Relaxed point defects in RuMg2H6 (Fm-3m)

Each is one defect in a periodic cell, named by the atoms that it adds and removes. Nearby atoms may have rearranged, and its site needn't be the most stable one. Unless it was free, the lattice is the bulk crystal's, which may come from another functional.

One interstitial Ru atom (H78Mg26Ru14, charge +3, atomic moments summing to 0.9 μB), loosely relaxed in r2SCAN+rVV10:
118
Lattice="9.88 -3.2933 0 0 -9.88 -3.2933 -3.2933 0 -9.88" pbc="T T T"
H -0.019 -9.853 -11.586
H 6.585 -9.914 -11.558
Mg 4.952 -11.53 -11.542
H 3.309 -9.85 -11.491
Mg -1.667 -8.255 -11.537
Mg 1.662 -8.253 -11.525
Mg 4.936 -8.263 -11.515
H -0.014 -6.588 -11.52
H 3.305 -11.526 -9.989
H 6.596 -11.573 -9.874
H -1.708 -9.884 -9.921
Ru -0.034 -9.883 -9.913
H 1.644 -9.859 -9.908
H 4.911 -9.889 -9.906
Ru 6.584 -9.896 -9.881
H 3.322 -8.29 -9.869
H -0.033 -8.21 -9.906
H 6.574 -8.22 -9.893
H 1.635 -6.662 -9.856
H -1.62 -6.593 -9.875
Ru 3.313 -6.619 -9.866
H 4.988 -6.609 -9.856
H 0.031 -4.984 -9.913
H 6.595 -4.969 -9.855
Ru 0.031 -3.306 -9.93
H 1.715 -3.302 -9.889
Ru 6.554 -3.289 -9.88
H 0.013 -1.627 -9.896
H 3.302 -4.938 -9.848
H -1.636 -3.312 -9.812
H 4.883 -3.319 -9.83
Mg 4.991 -11.428 -8.346
H 3.262 -9.943 -8.268
Mg -1.616 -8.184 -8.29
Mg 1.632 -8.249 -8.255
H -0.004 -6.624 -8.29
H 6.588 -6.627 -8.274
Mg 4.962 -4.969 -8.253
H 0.012 -3.319 -8.298
H -0.09 -9.883 -8.231
H 6.578 -9.871 -8.206
Mg 4.947 -8.241 -8.248
H 3.306 -6.641 -8.191
Mg -1.661 -4.966 -8.233
Mg 1.657 -4.992 -8.236
H 3.295 -3.312 -8.205
H 6.588 -3.276 -8.209
Mg -1.672 -1.631 -8.242
Mg 1.645 -1.627 -8.238
H -0.033 -1.681 -6.662
H 6.338 -11.522 -6.578
H 1.595 -10.009 -6.593
Ru 3.28 -9.909 -6.586
H 8.183 -9.945 -6.62
H 4.936 -9.712 -6.591
H -0.007 -8.298 -6.601
H 3.184 -8.285 -6.611
H 6.65 -8.281 -6.6
H 4.931 -6.686 -6.609
Ru -0.018 -6.622 -6.618
H 1.656 -6.613 -6.615
Ru 6.611 -6.612 -6.603
H 3.274 -4.996 -6.575
H -0.041 -4.943 -6.649
H 6.58 -4.931 -6.619
H -1.595 -3.289 -6.648
H 1.608 -3.311 -6.608
Ru 3.288 -3.312 -6.568
H 4.965 -3.334 -6.566
Mg 4.919 -5.12 -5.108
Mg 1.549 -5.004 -5.061
H -0.111 -9.881 -4.975
H 6.603 -9.87 -4.962
Mg 8.234 -8.258 -4.964
Mg 1.61 -8.24 -4.96
H 3.284 -6.66 -4.995
Mg 8.237 -5.004 -5.006
H 0.003 -3.319 -4.984
Mg 1.515 -1.525 -5.048
Mg 8.263 -11.461 -4.901
H 3.278 -9.856 -4.909
Mg 4.972 -8.245 -4.938
H -0.02 -6.597 -4.938
H 6.648 -6.611 -4.921
H 6.748 -3.3 -4.904
H 3.172 -2.751 -4.937
Mg 4.993 -11.42 -4.798
H 4.921 -9.852 -3.268
Ru 6.597 -9.866 -3.282
H 1.647 -9.819 -3.315
H 8.274 -9.839 -3.273
H -0.063 -8.205 -3.296
H 3.341 -8.219 -3.291
H 6.593 -8.192 -3.293
H 1.62 -6.738 -3.328
H 8.29 -6.69 -3.282
Ru 3.28 -6.589 -3.319
H 4.968 -6.542 -3.304
H 0.146 -4.962 -3.3
H 6.725 -4.965 -3.256
H 2.717 -4.919 -3.335
H 4.877 -4.078 -3.313
Ru 0.037 -3.282 -3.307
Ru 3.338 -3.294 -3.317
Ru 6.457 -3.317 -3.27
H 8.078 -3.153 -3.34
H 1.698 -2.681 -3.345
H -0.194 -1.621 -3.308
H 6.617 -11.547 -3.247
H 3.928 -1.672 -3.232
H 6.628 -6.616 -1.666
H 2.74 -3.314 -1.686
H 6.868 -3.266 -1.667
Mg 1.548 -5.049 -1.58
Mg 8.261 -5.007 -1.59
H 0.066 -3.293 -1.626
Mg 1.571 -1.516 -1.565
Mg 4.948 -5.126 -1.513

One interstitial Ru atom (H78Mg26Ru14, charge +1, atomic moments summing to 0.9 μB), loosely relaxed in r2SCAN+rVV10:
118
Lattice="9.88 -3.2933 0 0 -9.88 -3.2933 -3.2933 0 -9.88" pbc="T T T"
H -0.022 -9.88 -11.573
H 6.576 -9.915 -11.563
Mg 4.949 -11.533 -11.539
H 3.303 -9.846 -11.498
Mg -1.646 -8.271 -11.544
Mg 1.644 -8.257 -11.546
Mg 4.93 -8.251 -11.524
H 0 -6.69 -11.5
H 3.282 -11.517 -10.014
H 1.679 -3.319 -9.975
H 6.597 -11.57 -9.888
H -1.692 -9.902 -9.901
Ru -0.018 -9.895 -9.898
H 1.657 -9.864 -9.912
H 4.909 -9.895 -9.896
Ru 6.583 -9.896 -9.889
H 3.306 -8.272 -9.87
H -0.029 -8.225 -9.881
H 6.574 -8.221 -9.893
H -1.624 -6.603 -9.881
H 1.62 -6.626 -9.875
Ru 3.294 -6.601 -9.881
H 4.97 -6.592 -9.887
H -0.002 -4.987 -9.929
H 6.586 -4.981 -9.866
H 3.285 -4.925 -9.89
Ru -0.002 -3.308 -9.902
Ru 6.561 -3.307 -9.879
H 0.004 -1.63 -9.874
H -1.665 -3.31 -9.762
H 4.89 -3.322 -9.843
Mg 5.04 -11.467 -8.28
H 3.292 -9.908 -8.283
Mg -1.642 -8.243 -8.25
H -0.016 -6.612 -8.284
H 6.551 -6.628 -8.274
H 0.068 -3.331 -8.262
Mg 1.638 -1.646 -8.251
H -0.032 -9.894 -8.222
H 6.587 -9.872 -8.215
Mg 1.639 -8.233 -8.242
Mg 4.925 -8.228 -8.241
H 3.303 -6.579 -8.207
Mg -1.663 -4.966 -8.238
Mg 1.64 -4.976 -8.235
Mg 4.946 -4.963 -8.241
H 3.264 -3.361 -8.234
H 6.589 -3.286 -8.209
Mg -1.668 -1.654 -8.243
H -1.611 -3.292 -6.655
H 6.472 -11.513 -6.602
H 1.609 -9.991 -6.604
H 8.188 -9.925 -6.611
Ru 3.295 -9.828 -6.601
H 4.954 -9.674 -6.597
H 0.011 -8.278 -6.593
H 6.63 -8.273 -6.579
H 3.162 -8.186 -6.629
Ru -0.017 -6.601 -6.612
H 1.655 -6.578 -6.604
H 4.918 -6.645 -6.573
Ru 6.594 -6.601 -6.604
H -0.035 -4.926 -6.623
H 6.571 -4.928 -6.624
H 1.604 -3.318 -6.57
Ru 3.282 -3.306 -6.593
H 4.958 -3.321 -6.603
H -0.012 -1.693 -6.634
H 3.813 -11.465 -6.513
H 3.284 -4.985 -6.547
H -0.066 -9.89 -4.972
H 6.593 -9.92 -4.966
Mg 8.234 -8.255 -4.962
Mg 1.643 -8.234 -4.96
H 3.273 -6.623 -4.975
Mg 1.604 -5.006 -4.983
Mg 4.943 -5.041 -5.017
Mg 8.214 -4.959 -4.975
H -0.034 -3.32 -4.981
H 6.543 -3.323 -4.984
Mg 1.588 -1.538 -5.044
Mg 5.023 -11.52 -4.859
Mg 8.234 -11.529 -4.942
H 3.29 -9.83 -4.924
Mg 4.939 -8.251 -4.936
H -0.017 -6.596 -4.934
H 6.641 -6.592 -4.926
H 3.328 -2.775 -4.946
H 1.626 -2.695 -3.387
H 1.652 -9.853 -3.311
H 4.923 -9.907 -3.29
Ru 6.598 -9.894 -3.289
H 8.272 -9.859 -3.289
H 3.368 -8.329 -3.328
H -0.051 -8.221 -3.309
H 6.573 -8.22 -3.329
H 1.611 -6.758 -3.306
Ru 3.282 -6.675 -3.295
H 8.244 -6.717 -3.269
H 4.965 -6.538 -3.306
H 0.119 -4.983 -3.307
H 6.752 -4.979 -3.294
H 4.913 -3.813 -3.286
Ru -0.002 -3.303 -3.305
Ru 6.581 -3.314 -3.306
Ru 3.256 -3.25 -3.301
H 8.218 -3.205 -3.332
H -0.208 -1.642 -3.3
H 6.62 -11.571 -3.238
H 3.046 -4.984 -3.142
H 6.594 -6.625 -1.679
H 2.729 -3.29 -1.657
Mg 1.558 -5.05 -1.627
Mg 4.951 -5.041 -1.586
Mg 8.221 -4.957 -1.63
H 0.059 -3.306 -1.624
H 6.616 -3.29 -1.63
Mg 1.592 -1.521 -1.606

H in place of one Mg atom (H79Mg25Ru13, charge -1), loosely relaxed in r2SCAN+rVV10:
117
Lattice="9.88 -3.2933 0 0 -9.88 -3.2933 -3.2933 0 -9.88" pbc="T T T"
Ru -3.259 -9.856 -13.153
H -2.22 -9.011 -12.32
H -0.012 -6.589 -11.557
Mg 5.005 -11.452 -11.464
H 0.027 -9.92 -11.504
H 3.293 -9.866 -11.504
H 6.541 -9.859 -11.499
Mg 1.474 -8.229 -11.525
Mg 4.926 -8.243 -11.497
H 4.948 -3.351 -9.957
H 3.333 -11.492 -9.875
H 6.535 -11.496 -9.859
H -1.614 -9.911 -9.875
H 1.735 -9.889 -9.851
H 0.008 -8.261 -9.885
H 3.248 -8.234 -9.885
H 6.586 -8.146 -9.853
H -1.68 -6.592 -9.874
H 1.613 -6.556 -9.885
Ru 3.286 -6.563 -9.873
H 4.96 -6.577 -9.863
H -0.014 -4.962 -9.874
H 3.307 -4.89 -9.877
H 6.569 -4.947 -9.889
H -1.662 -3.269 -9.893
Ru 0.011 -3.289 -9.876
H 1.686 -3.301 -9.86
H 0.022 -1.617 -9.876
Ru 0.059 -9.936 -9.825
H 4.85 -9.811 -9.831
Ru 6.523 -9.816 -9.822
Mg -1.638 -8.223 -8.419
H 0.017 -6.586 -8.263
H 6.614 -6.538 -8.256
Mg -1.664 -4.937 -8.253
H 3.363 -3.274 -8.267
Mg 4.966 -11.497 -8.228
H 0.032 -9.883 -8.152
H 3.291 -9.869 -8.227
H 6.58 -9.849 -8.15
Mg 1.63 -8.251 -8.235
Mg 4.944 -8.229 -8.221
H 3.273 -6.587 -8.198
Mg 4.913 -4.968 -8.199
Mg 1.641 -4.927 -8.234
H 6.415 -3.376 -8.227
H -0.008 -3.286 -8.203
Mg -1.58 -1.594 -8.169
Mg 1.668 -1.627 -8.217
H 6.619 -11.486 -6.601
Ru 3.299 -9.88 -6.555
H 4.972 -9.88 -6.55
H 8.217 -9.855 -6.62
H -0.007 -8.247 -6.573
H 3.309 -8.206 -6.559
H 6.598 -8.236 -6.585
Ru 0.009 -6.574 -6.589
H 1.683 -6.591 -6.576
H 4.931 -6.574 -6.602
Ru 6.604 -6.563 -6.583
H 3.295 -4.956 -6.599
H 0.018 -4.899 -6.601
H 6.6 -4.891 -6.573
H -1.603 -3.281 -6.568
H 1.645 -3.283 -6.623
Ru 3.316 -3.285 -6.594
H 1.626 -9.864 -6.536
H 4.988 -3.299 -6.547
H 0.057 -1.729 -6.538
Mg 8.212 -11.482 -5.011
H -0.019 -9.898 -4.952
H 6.595 -9.86 -4.972
H 3.353 -6.534 -5.025
H 0.02 -3.315 -4.951
H 6.61 -3.283 -4.96
Mg 4.953 -11.52 -4.924
H 3.304 -9.883 -4.883
Mg 1.705 -8.166 -4.895
Mg 4.946 -8.21 -4.911
Mg 8.242 -8.221 -4.941
H -0.005 -6.56 -4.916
H 6.605 -6.575 -4.911
Mg 1.672 -4.94 -4.928
Mg 4.953 -4.925 -4.928
Mg 8.267 -4.914 -4.949
H 3.286 -3.274 -4.919
Mg 1.661 -1.637 -4.942
H 1.649 -10.063 -3.482
H -0.18 -8.224 -3.405
Ru 3.352 -6.529 -3.355
H 6.633 -11.551 -3.29
H 4.925 -9.887 -3.299
Ru 6.598 -9.876 -3.296
H 8.269 -9.852 -3.291
H 3.304 -8.206 -3.328
H 6.578 -8.203 -3.274
H 1.671 -6.568 -3.342
H 5.021 -6.561 -3.286
H 8.207 -6.599 -3.301
H -0.006 -4.973 -3.284
H 6.596 -4.952 -3.302
H 3.324 -4.856 -3.3
Ru 0.001 -3.302 -3.277
H 1.673 -3.33 -3.269
H 4.935 -3.253 -3.303
Ru 6.609 -3.278 -3.288
H 8.282 -3.287 -3.285
H 3.297 -1.674 -3.282
H 0.013 -1.627 -3.27
H 6.569 -6.587 -1.666
Mg 8.179 -4.997 -1.705
Mg 4.911 -4.947 -1.66
H 3.311 -3.305 -1.669
Mg 1.684 -1.737 -1.69
Mg 1.637 -5.131 -1.645
H -0.002 -3.306 -1.605
H 6.603 -3.279 -1.615

H in place of one Ru atom (H79Mg26Ru12, charge -1), loosely relaxed in r2SCAN+rVV10:
117
Lattice="9.88 -3.2933 0 0 -9.88 -3.2933 -3.2933 0 -9.88" pbc="T T T"
H -1.618 -10.139 -12.972
Mg -1.644 -8.198 -11.677
Mg 4.845 -11.516 -11.624
H 6.743 -9.928 -11.586
Mg 4.938 -8.188 -11.572
H 0.32 -9.915 -11.541
H 3.116 -9.762 -11.531
Mg 1.639 -8.216 -11.54
H -0.089 -6.556 -11.529
H -1.643 -9.733 -10.251
H 4.926 -9.734 -10.104
H 3.419 -11.509 -9.983
H 6.765 -8.238 -9.975
H 1.614 -6.373 -9.985
H 3.533 -4.964 -9.993
H -1.641 -3.044 -9.983
H 6.41 -11.569 -9.902
Ru -0.003 -9.88 -9.904
Ru 6.583 -9.902 -9.929
H 0.141 -8.214 -9.92
Ru 3.265 -6.625 -9.889
H -0.244 -4.969 -9.868
Ru 0.02 -3.315 -9.894
H 4.887 -3.005 -9.947
H 0.3 -1.669 -9.93
H 3.033 -8.275 -9.804
H 4.913 -6.891 -9.817
H -1.639 -6.777 -9.77
H 1.667 -3.57 -9.813
H 6.277 -4.967 -9.711
H 1.631 -10.023 -9.589
H 6.474 -3.22 -8.691
Mg 4.957 -11.537 -8.255
H 3.533 -9.952 -8.254
H -0.311 -9.837 -8.256
Mg 4.932 -8.281 -8.251
H 6.673 -6.834 -8.276
H 0.139 -6.638 -8.261
Mg 4.92 -5.078 -8.303
Mg -1.644 -4.967 -8.27
H 3.333 -3.383 -8.304
Mg -1.568 -1.657 -8.302
H 6.424 -9.838 -8.249
Mg -1.669 -8.238 -8.232
Mg 1.626 -8.238 -8.219
H 3.192 -6.526 -8.212
Mg 1.642 -4.965 -8.243
H -0.057 -3.27 -8.219
Mg 1.647 -1.657 -8.222
H 6.449 -3.194 -7.935
H 6.728 -4.936 -6.878
H 1.641 -9.812 -6.848
H 8.215 -9.768 -6.756
H 6.675 -11.493 -6.685
H 4.926 -6.501 -6.723
Ru 3.294 -9.882 -6.599
H 3.381 -8.21 -6.65
Ru -0.001 -6.591 -6.593
Ru 6.598 -6.596 -6.626
H 3.182 -4.97 -6.562
H 0.121 -4.921 -6.641
H 4.976 -3.45 -6.605
Ru 3.306 -3.301 -6.632
H 1.637 -3.178 -6.641
H -0.141 -1.672 -6.582
H -0.119 -8.263 -6.545
H -1.619 -3.411 -6.519
H 4.949 -9.952 -6.367
H 6.486 -8.25 -6.415
H 1.658 -6.725 -6.423
Mg 4.954 -11.518 -4.964
H 6.759 -9.989 -4.973
H 0.132 -9.942 -4.962
Mg 4.909 -8.203 -4.972
Mg 8.235 -8.242 -4.965
H 3.42 -6.57 -4.992
H 6.522 -6.369 -4.963
Mg 1.651 -4.949 -4.964
Mg 4.96 -4.923 -4.955
H 0.055 -3.384 -4.978
H 6.744 -3.399 -4.976
H 3.278 -3.238 -4.955
H 3.033 -9.818 -4.937
H -0.139 -6.532 -4.925
Mg 8.242 -4.953 -4.902
Mg 1.657 -1.677 -4.891
Mg 8.345 -11.591 -4.809
Mg 1.508 -8.329 -4.846
H 4.926 -9.651 -3.501
H 4.921 -3.19 -3.464
H 6.791 -8.195 -3.424
H 1.667 -6.352 -3.42
H 0.117 -1.62 -3.4
Ru 6.577 -9.854 -3.318
H 0.266 -8.186 -3.311
H 3.107 -8.233 -3.329
Ru 3.318 -6.562 -3.319
H 8.221 -6.446 -3.344
H 3.502 -4.901 -3.324
H 1.679 -3.399 -3.252
Ru 0.006 -3.285 -3.305
Ru 6.581 -3.282 -3.303
H 6.319 -11.501 -3.237
H 8.239 -10.048 -3.17
H 4.981 -6.756 -3.228
H -0.125 -4.953 -3.216
H 6.502 -4.951 -3.19
H 3.193 -1.671 -3.241
H 8.243 -3.375 -3.087
H 6.628 -6.715 -1.675
Mg 1.661 -4.9 -1.684
Mg 4.989 -4.939 -1.672
H 3.402 -3.359 -1.682
H -0.055 -3.151 -1.629
H 6.427 -3.18 -1.645
Mg 1.562 -1.487 -1.497
Mg 8.419 -4.727 -1.444

Mg in place of one H atom (H77Mg27Ru13, charge +1), loosely relaxed in r2SCAN+rVV10:
117
Lattice="9.88 -3.2933 0 0 -9.88 -3.2933 -3.2933 0 -9.88" pbc="T T T"
Mg 4.939 -11.541 -11.548
H 0.384 -9.878 -11.499
H 3.284 -9.885 -11.493
H 6.542 -9.848 -11.543
Mg 1.714 -8.171 -11.467
Mg 4.931 -8.238 -11.528
H -0.006 -6.571 -11.492
Mg -1.8 -8.14 -11.432
H 3.312 -11.504 -9.854
H -1.66 -9.872 -9.925
Ru 0.013 -9.882 -9.875
H 4.888 -9.852 -9.854
Ru 6.562 -9.861 -9.863
H 3.273 -8.254 -9.859
H 0.005 -8.204 -9.869
H 6.58 -8.189 -9.868
H -1.642 -6.574 -9.86
Ru 3.292 -6.576 -9.87
H 4.964 -6.602 -9.863
H 1.615 -6.538 -9.875
H -0.106 -4.951 -9.884
H 6.581 -4.968 -9.882
H 3.326 -4.907 -9.873
H 1.68 -3.438 -9.868
Ru 0.015 -3.294 -9.881
H 4.95 -3.277 -9.88
H -1.661 -3.239 -9.9
H 0.409 -1.676 -9.884
H 6.538 -11.538 -9.849
H 1.681 -9.887 -9.749
H -0.021 -6.564 -8.283
H 6.555 -6.607 -8.254
Mg 4.927 -4.916 -8.253
H 3.301 -3.301 -8.252
Mg 4.933 -11.536 -8.241
H -0.085 -9.881 -8.216
H 3.212 -9.883 -8.242
H 6.574 -9.858 -8.196
Mg -1.662 -8.232 -8.222
Mg 1.639 -8.222 -8.237
Mg 4.924 -8.223 -8.24
H 3.29 -6.572 -8.198
Mg -1.661 -4.946 -8.234
Mg 1.644 -4.944 -8.227
H -0.01 -3.293 -8.208
H 6.599 -3.294 -8.205
Mg 1.718 -1.704 -8.17
Mg -1.802 -1.737 -8.138
H 4.968 -9.891 -6.7
H 6.598 -11.504 -6.602
H 1.622 -9.872 -6.57
Ru 3.301 -9.881 -6.587
H 8.187 -9.86 -6.612
H 6.571 -8.266 -6.586
H -0.042 -8.249 -6.63
H 3.291 -8.207 -6.591
Ru -0.021 -6.569 -6.613
H 1.656 -6.568 -6.607
H 4.897 -6.583 -6.59
Ru 6.569 -6.592 -6.582
H 3.288 -4.973 -6.582
H -0.018 -4.9 -6.602
H 6.556 -4.918 -6.559
H -1.637 -3.313 -6.562
H 1.617 -3.301 -6.575
Ru 3.291 -3.301 -6.58
H 4.965 -3.308 -6.568
H -0.007 -1.676 -6.581
Mg 5.01 -11.585 -5.007
H 0.009 -9.88 -4.966
H 3.67 -9.882 -4.963
H 6.584 -9.887 -4.969
Mg 4.999 -8.182 -4.988
Mg 1.491 -8.142 -5.036
H 3.287 -6.588 -4.963
H -0.016 -3.314 -4.983
H 6.602 -3.3 -4.976
Mg 8.231 -11.548 -4.917
Mg 8.226 -8.246 -4.937
H -0.039 -6.565 -4.933
H 6.573 -6.59 -4.906
Mg 1.637 -4.936 -4.945
Mg 4.931 -4.93 -4.944
Mg 8.222 -4.944 -4.926
H 3.29 -3.309 -4.902
Mg 1.642 -1.659 -4.94
H 6.557 -11.563 -3.295
Ru 0.05 -9.885 -3.29
Mg 2.822 -9.893 -3.294
H 4.937 -9.855 -3.307
Ru 6.595 -9.886 -3.29
H 8.263 -9.903 -3.282
H 0.032 -8.208 -3.291
H 3.653 -8.208 -3.281
H 6.592 -8.208 -3.289
H 1.628 -6.614 -3.297
Ru 3.304 -6.582 -3.288
H 8.186 -6.603 -3.323
H 4.973 -6.473 -3.284
H -0.02 -4.985 -3.311
H 6.602 -4.972 -3.304
H 3.213 -4.923 -3.292
Ru -0.024 -3.311 -3.313
H 1.654 -3.323 -3.307
H 4.913 -3.316 -3.322
Ru 6.591 -3.301 -3.301
H 8.262 -3.3 -3.286
H 3.28 -1.678 -3.296
H -0.035 -1.635 -3.329
H 6.604 -6.571 -1.667
H 3.301 -3.303 -1.68
Mg 1.486 -1.742 -1.744
Mg 1.634 -4.94 -1.649
Mg 4.944 -4.94 -1.648
Mg 8.222 -4.922 -1.626
H -0.049 -3.327 -1.635
H 6.591 -3.309 -1.626

Mg in place of one H atom (H77Mg27Ru13, charge +2, atomic moments summing to 0.6 μB), loosely relaxed in r2SCAN+rVV10:
117
Lattice="9.88 -3.2933 0 0 -9.88 -3.2933 -3.2933 0 -9.88" pbc="T T T"
Mg 4.953 -11.524 -11.516
H -0.165 -9.894 -11.527
H 3.4 -9.877 -11.485
H 6.486 -9.874 -11.541
Mg 4.938 -8.237 -11.534
H 0.016 -6.59 -11.502
Mg 1.751 -8.227 -11.396
Mg -1.753 -8.134 -11.379
H 1.666 -9.893 -9.964
H 3.306 -11.495 -9.851
Ru -0.011 -9.877 -9.866
Ru 6.556 -9.865 -9.862
H -0.01 -8.2 -9.852
H 6.531 -8.195 -9.875
Ru 3.302 -6.571 -9.867
H -1.647 -6.531 -9.9
H 4.976 -6.546 -9.888
H 0.053 -4.97 -9.914
H 6.754 -4.953 -9.902
H 3.292 -4.899 -9.89
H -1.679 -3.409 -9.87
Ru -0.008 -3.31 -9.888
H 1.671 -3.266 -9.897
H 6.563 -11.544 -9.83
H 4.883 -9.882 -9.776
H 3.322 -8.252 -9.815
H 1.626 -6.581 -9.847
H 5.036 -3.366 -9.765
H -1.675 -9.874 -9.717
H -0.036 -1.654 -9.731
Mg 4.94 -8.194 -8.259
H 6.569 -6.591 -8.264
H -0.068 -6.546 -8.297
H 3.273 -3.306 -8.253
Mg 4.938 -11.55 -8.237
H 0.115 -9.876 -8.206
H 3.016 -9.884 -8.16
H 6.622 -9.848 -8.195
Mg -1.679 -8.219 -8.211
Mg 1.617 -8.2 -8.241
H 3.322 -6.543 -8.194
Mg -1.669 -4.945 -8.239
Mg 1.651 -4.934 -8.239
Mg 4.947 -4.936 -8.232
H 0.015 -3.34 -8.213
H 6.797 -3.266 -8.232
Mg 1.7 -1.71 -8.161
Mg -1.714 -1.728 -8.145
H 4.886 -9.86 -6.915
H -0.045 -8.231 -6.651
H 1.638 -6.517 -6.666
H 6.527 -11.508 -6.606
H 8.168 -9.86 -6.589
H 6.579 -8.252 -6.587
H 3.245 -8.203 -6.573
Ru -0.041 -6.551 -6.628
H 4.901 -6.563 -6.593
Ru 6.577 -6.575 -6.59
H 3.301 -4.966 -6.577
H -0.049 -4.883 -6.623
H 6.576 -4.9 -6.599
H -1.632 -3.295 -6.585
Ru 3.301 -3.293 -6.578
H 4.977 -3.294 -6.631
H -0.01 -1.674 -6.571
Ru 3.268 -9.876 -6.515
H 1.625 -3.301 -6.543
H 1.6 -9.901 -6.407
H 4.042 -9.897 -5.053
Mg 1.466 -8.046 -5.108
Mg 5.041 -11.676 -4.954
H -0.119 -9.881 -4.981
H 6.501 -9.917 -4.957
Mg 5.058 -8.113 -5.017
H 3.233 -6.621 -4.971
Mg 1.62 -4.91 -4.972
Mg 4.938 -4.906 -4.963
H -0.05 -3.322 -4.99
H 6.512 -3.322 -4.959
Mg 8.225 -11.521 -4.948
Mg 8.224 -8.234 -4.947
H -0.031 -6.525 -4.949
H 6.596 -6.546 -4.914
Mg 8.22 -4.943 -4.921
H 3.336 -3.298 -4.899
Mg 1.621 -1.668 -4.946
Mg 3.002 -9.729 -3.511
H 8.241 -9.792 -3.372
H 1.652 -3.303 -3.355
H 8.259 -3.25 -3.382
H 6.719 -11.578 -3.272
Ru 0.089 -9.861 -3.319
Ru 6.589 -9.908 -3.275
H -0.075 -8.196 -3.314
H 6.474 -8.228 -3.29
H 1.609 -6.712 -3.26
H 8.184 -6.664 -3.301
Ru 3.28 -6.637 -3.298
H 4.919 -6.312 -3.332
H 0.028 -4.998 -3.314
H 3.079 -4.989 -3.317
H 6.663 -4.977 -3.283
Ru -0.024 -3.325 -3.318
Ru 6.592 -3.308 -3.288
H 3.292 -1.673 -3.253
H -0.069 -1.646 -3.33
H 3.943 -8.155 -3.231
H 4.912 -3.393 -3.229
H 4.932 -10.106 -3.085
Mg 1.526 -1.822 -1.765
H 6.578 -6.598 -1.666
Mg 8.239 -4.945 -1.653
H 3.252 -3.326 -1.685
Mg 1.616 -4.968 -1.647
Mg 4.954 -4.963 -1.63
H -0.025 -3.344 -1.64
H 6.7 -3.307 -1.612

Mg in place of one H atom (H77Mg27Ru13, charge +4, atomic moments summing to 0.9 μB), loosely relaxed in r2SCAN+rVV10:
117
Lattice="9.88 -3.2933 0 0 -9.88 -3.2933 -3.2933 0 -9.88" pbc="T T T"
H -2.753 -9.841 -11.705
Mg 4.938 -8.241 -11.554
Mg 4.925 -11.46 -11.487
H 0.019 -9.967 -11.505
H 3.359 -9.888 -11.487
H 6.522 -9.898 -11.523
H -0.061 -6.691 -11.499
Mg 1.802 -8.302 -11.305
Mg -1.715 -8.153 -11.275
H -3.021 -1.586 -10.01
H 6.518 -8.213 -9.868
H 1.635 -6.571 -9.854
Ru 3.313 -6.568 -9.86
H 4.99 -6.522 -9.899
H 0.03 -5.012 -9.904
H 3.338 -4.891 -9.895
H -1.675 -3.424 -9.864
Ru -0.003 -3.353 -9.876
H 6.541 -11.567 -9.829
H 3.309 -11.492 -9.815
H -1.654 -9.879 -9.772
Ru 0.02 -9.888 -9.835
H 1.7 -9.922 -9.809
H 4.85 -9.891 -9.795
Ru 6.525 -9.885 -9.842
H 3.334 -8.251 -9.773
H 0.013 -8.212 -9.825
H -1.677 -6.553 -9.833
H 1.68 -3.308 -9.848
H -0.072 -1.687 -9.784
H 5.312 -3.354 -9.564
Mg 4.969 -11.613 -8.261
Mg 4.989 -8.13 -8.322
H -0.081 -6.53 -8.319
H 6.587 -6.548 -8.288
H 0.027 -9.871 -8.177
H 6.532 -9.864 -8.167
Mg -1.689 -8.224 -8.193
Mg 1.557 -8.139 -8.245
H 3.311 -6.544 -8.189
Mg 4.88 -4.983 -8.181
Mg -1.674 -4.948 -8.234
Mg 1.631 -4.926 -8.244
H 0.008 -3.337 -8.204
H 3.306 -3.29 -8.25
Mg -1.648 -1.748 -8.148
Mg 1.693 -1.727 -8.133
H 2.998 -9.907 -7.997
H 4.625 -9.849 -7.016
H 1.504 -9.89 -6.67
H -0.071 -8.193 -6.666
Ru -0.064 -6.511 -6.651
H 1.616 -6.463 -6.685
H 6.589 -4.875 -6.65
H -0.078 -4.846 -6.65
H 6.482 -11.511 -6.587
H 8.144 -9.83 -6.631
H 6.552 -8.235 -6.611
H 4.877 -6.552 -6.61
Ru 6.555 -6.551 -6.611
H 3.292 -4.964 -6.576
H -1.654 -3.284 -6.584
H 1.635 -3.297 -6.56
Ru 3.312 -3.292 -6.57
H 4.991 -3.289 -6.644
H 3.153 -8.195 -6.521
H -0.003 -1.686 -6.531
Ru 3.124 -9.858 -6.372
H 4.222 -9.898 -5.141
Mg 1.453 -7.934 -5.149
Mg 8.211 -11.471 -5.01
H -0.331 -9.857 -5.031
H 6.549 -9.916 -4.966
Mg 8.221 -8.223 -4.953
Mg 5.109 -8.083 -5.044
H 3.224 -6.606 -4.961
H -0.074 -6.47 -4.973
Mg 1.567 -4.867 -5.018
Mg 4.967 -4.867 -5.004
H -0.066 -3.341 -4.988
H 6.515 -3.326 -4.961
H 6.568 -6.514 -4.929
Mg 8.223 -4.937 -4.923
H 3.313 -3.311 -4.886
Mg 1.568 -1.719 -4.937
Ru 0.264 -9.789 -3.478
Mg 3.131 -9.698 -3.471
H -0.087 -8.154 -3.431
H 8.231 -3.257 -3.39
H 6.798 -11.59 -3.288
Ru 6.595 -9.921 -3.285
H 8.241 -9.779 -3.347
H 6.472 -8.241 -3.292
Ru 3.213 -6.72 -3.293
H 8.174 -6.654 -3.313
H 1.581 -6.447 -3.293
H 4.778 -6.194 -3.317
H 3.122 -5.08 -3.258
H -0.013 -5.02 -3.3
H 6.634 -4.986 -3.295
H 1.649 -3.387 -3.341
Ru -0.032 -3.349 -3.315
Ru 6.565 -3.315 -3.289
H -0.042 -1.67 -3.323
H 4.193 -8.053 -3.229
H 4.885 -3.398 -3.221
H 4.955 -10.254 -3.141
H 3.176 -1.653 -3.116
H 6.568 -6.615 -1.665
Mg 8.232 -4.982 -1.721
H 3.276 -3.404 -1.676
Mg 1.571 -1.948 -1.725
Mg 1.576 -4.984 -1.59
Mg 4.975 -4.96 -1.577
H -0.046 -3.366 -1.635
H 6.715 -3.326 -1.612
Mg 5.068 -1.877 -1.582
